Relaxed structures: Fm-3m Ar(110) on I4/mmm RbAgO(100)

6 cells of Ar(110) on 2 of RbAgO(100), with [001] along [010]; the film is strained by +4.7% and −3.7% in the plane and +0.7% along its normal. The learned potential PET-MAD placed the film on the substrate, for up to three pairs of terminations. DFT then relaxed up to 6 Å on each side of the interface, with the rest of the substrate held and the rest of the film rigid, and the same atoms of each slab alone.

The interface (Ag32Ar60O32Rb32), relaxed in r2SCAN+rVV10:
156
Lattice="0 9.9676 0 -11.4913 0 0 0 0 53.76" pbc="T T F"
Rb -8.62 4.982 6.691
Rb -2.874 4.982 6.691
O -5.745 4.987 7.043
O 0.001 4.987 7.043
Ag -11.489 3.524 8.459
Ag -5.744 3.524 8.459
Ag -5.75 6.453 8.455
Ag -0.004 6.453 8.455
Rb -8.616 1.856 9.896
Rb -2.871 1.856 9.896
O -5.745 2.109 9.926
O 0.001 2.109 9.926
O -5.748 7.859 9.93
O -0.003 7.859 9.93
Rb -8.623 8.106 9.901
Rb -2.878 8.106 9.901
Ag -5.746 3.533 11.383
Ag 0 3.533 11.383
Ag -5.748 6.436 11.386
Ag -0.002 6.436 11.386
Rb -5.747 -0.001 11.649
Rb -0.001 -0.001 11.649
O -8.621 0 11.941
O -2.876 0 11.941
O -5.748 4.984 12.826
O -0.002 4.984 12.826
Rb -8.618 4.984 12.991
Rb -2.873 4.984 12.991
Ag -8.618 1.453 13.398
Ag -2.873 1.453 13.398
Ag -8.618 8.514 13.398
Ag -2.873 8.514 13.398
O -8.618 2.893 14.852
O -2.873 2.893 14.852
Rb -5.746 3.123 14.852
Rb 0 3.123 14.852
Rb -5.746 6.844 14.852
Rb 0 6.844 14.852
O -8.618 7.074 14.852
O -2.873 7.074 14.852
Ag -8.618 1.453 16.305
Ag -2.873 1.453 16.305
Ag -8.618 8.514 16.305
Ag -2.873 8.514 16.305
Rb -8.618 4.984 16.712
Rb -2.873 4.984 16.712
O -5.746 4.984 16.942
O 0 4.984 16.942
O -8.618 0 17.745
O -2.873 0 17.745
Rb -5.746 0 17.975
Rb 0 0 17.975
Ag -5.746 3.53 18.382
Ag 0 3.53 18.382
Ag -5.746 6.437 18.382
Ag 0 6.437 18.382
Rb -8.618 1.86 19.835
Rb -2.873 1.86 19.835
O -5.746 2.091 19.835
O 0 2.091 19.835
O -5.746 7.877 19.835
O 0 7.877 19.835
Rb -8.618 8.107 19.835
Rb -2.873 8.107 19.835
Ag -5.746 3.53 21.289
Ag 0 3.53 21.289
Ag -5.746 6.437 21.289
Ag 0 6.437 21.289
Rb -5.745 0 21.675
Rb 0 -0.001 21.675
O -8.618 0 21.878
O -2.873 0.003 21.878
O -5.746 4.984 22.745
O -0.001 4.984 22.745
Rb -8.62 4.989 23.082
Rb -2.874 4.988 23.082
Ag -8.621 1.44 23.332
Ag -2.876 1.441 23.335
Ag -8.619 8.532 23.336
Ag -2.87 8.532 23.334
O -8.624 2.857 24.796
O -2.877 2.859 24.798
Rb -5.751 3.087 24.762
Rb -0.005 3.082 24.758
Rb -5.745 6.883 24.767
Rb 0 6.874 24.772
O -8.618 7.119 24.803
O -2.868 7.121 24.802
Ag -8.634 1.448 26.268
Ag -2.884 1.452 26.273
Ag -8.629 8.535 26.269
Ag -2.874 8.543 26.263
O -8.638 0.009 27.711
O -2.893 0.011 27.713
Rb -5.763 0.011 28.105
Rb -0.016 9.96 28.075
Ar -0.025 6.546 28.904
Ar -4.134 6.574 29.14
Ar -7.828 3.115 29.701
Ar -0.261 3.011 29.756
Ar -7.754 7.355 29.845
Ar -4.01 2.824 29.86
Ar -2.067 9.941 31.235
Ar -9.677 0.182 31.3
Ar -5.9 0.196 31.673
Ar -9.8 5.244 31.913
Ar -2.045 5.329 31.858
Ar -5.851 5.182 31.98
Ar -0.164 2.538 33.468
Ar -7.847 2.643 33.574
Ar -3.893 2.631 33.591
Ar -7.806 7.772 33.643
Ar -0.104 7.862 33.605
Ar -3.955 7.799 33.652
Ar -9.699 0.237 35.501
Ar -5.869 0.237 35.501
Ar -2.038 0.237 35.501
Ar -9.699 5.221 35.501
Ar -5.869 5.221 35.501
Ar -2.038 5.221 35.501
Ar -7.784 2.729 37.344
Ar -3.954 2.729 37.344
Ar -0.123 2.729 37.344
Ar -7.784 7.713 37.344
Ar -3.954 7.713 37.344
Ar -0.123 7.713 37.344
Ar -9.699 0.237 39.187
Ar -5.869 0.237 39.187
Ar -2.038 0.237 39.187
Ar -9.699 5.221 39.187
Ar -5.869 5.221 39.187
Ar -2.038 5.221 39.187
Ar -7.784 2.729 41.029
Ar -3.954 2.729 41.029
Ar -0.123 2.729 41.029
Ar -7.784 7.713 41.029
Ar -3.954 7.713 41.029
Ar -0.123 7.713 41.029
Ar -9.713 0.243 43.055
Ar -5.882 0.243 43.055
Ar -2.052 0.243 43.055
Ar -9.713 5.227 43.055
Ar -5.882 5.227 43.055
Ar -2.052 5.227 43.055
Ar -7.802 2.71 44.948
Ar -3.972 2.71 44.948
Ar -0.141 2.71 44.948
Ar -7.802 7.694 44.948
Ar -3.972 7.694 44.948
Ar -0.141 7.694 44.948
Ar -9.727 0.227 46.871
Ar -5.896 0.227 46.871
Ar -2.066 0.227 46.871
Ar -9.727 5.21 46.871
Ar -5.896 5.21 46.871
Ar -2.066 5.21 46.871

The strained slab of Fm-3m Ar(110) alone (Ar60), relaxed in r2SCAN+rVV10:
60
Lattice="0 9.9676 0 -11.4913 0 0 0 0 30.72" pbc="T T F"
Ar -7.76 3.369 6.618
Ar -3.945 3.365 6.631
Ar -0.117 3.358 6.623
Ar -3.938 7.148 6.615
Ar -0.083 7.142 6.629
Ar -7.763 7.153 6.62
Ar -5.851 0.274 7.545
Ar -2.04 0.259 7.534
Ar -9.686 0.289 7.561
Ar -9.663 5.261 9.216
Ar -5.833 5.284 9.215
Ar -1.996 5.251 9.198
Ar -0.106 8.364 10.147
Ar -7.735 2.177 10.16
Ar -3.903 2.205 10.171
Ar -0.068 2.188 10.165
Ar -7.764 8.367 10.155
Ar -3.924 8.36 10.152
Ar -9.625 0.291 12.735
Ar -5.795 0.291 12.735
Ar -1.964 0.291 12.735
Ar -9.625 5.274 12.735
Ar -5.795 5.274 12.735
Ar -1.964 5.274 12.735
Ar -7.71 2.783 14.578
Ar -3.88 2.783 14.578
Ar -0.049 2.783 14.578
Ar -7.71 7.766 14.578
Ar -3.88 7.766 14.578
Ar -0.049 7.766 14.578
Ar -9.625 0.291 16.421
Ar -5.795 0.291 16.421
Ar -1.964 0.291 16.421
Ar -9.625 5.274 16.421
Ar -5.795 5.274 16.421
Ar -1.964 5.274 16.421
Ar -7.71 2.783 18.263
Ar -3.88 2.783 18.263
Ar -0.049 2.783 18.263
Ar -7.71 7.766 18.263
Ar -3.88 7.766 18.263
Ar -0.049 7.766 18.263
Ar -9.639 0.296 20.289
Ar -5.808 0.296 20.289
Ar -1.978 0.296 20.289
Ar -9.639 5.28 20.289
Ar -5.808 5.28 20.289
Ar -1.978 5.28 20.289
Ar -7.728 2.764 22.182
Ar -3.898 2.764 22.182
Ar -0.067 2.764 22.182
Ar -7.728 7.748 22.182
Ar -3.898 7.748 22.182
Ar -0.067 7.748 22.182
Ar -9.653 0.28 24.105
Ar -5.822 0.28 24.105
Ar -1.992 0.28 24.105
Ar -9.653 5.264 24.105
Ar -5.822 5.264 24.105
Ar -1.992 5.264 24.105
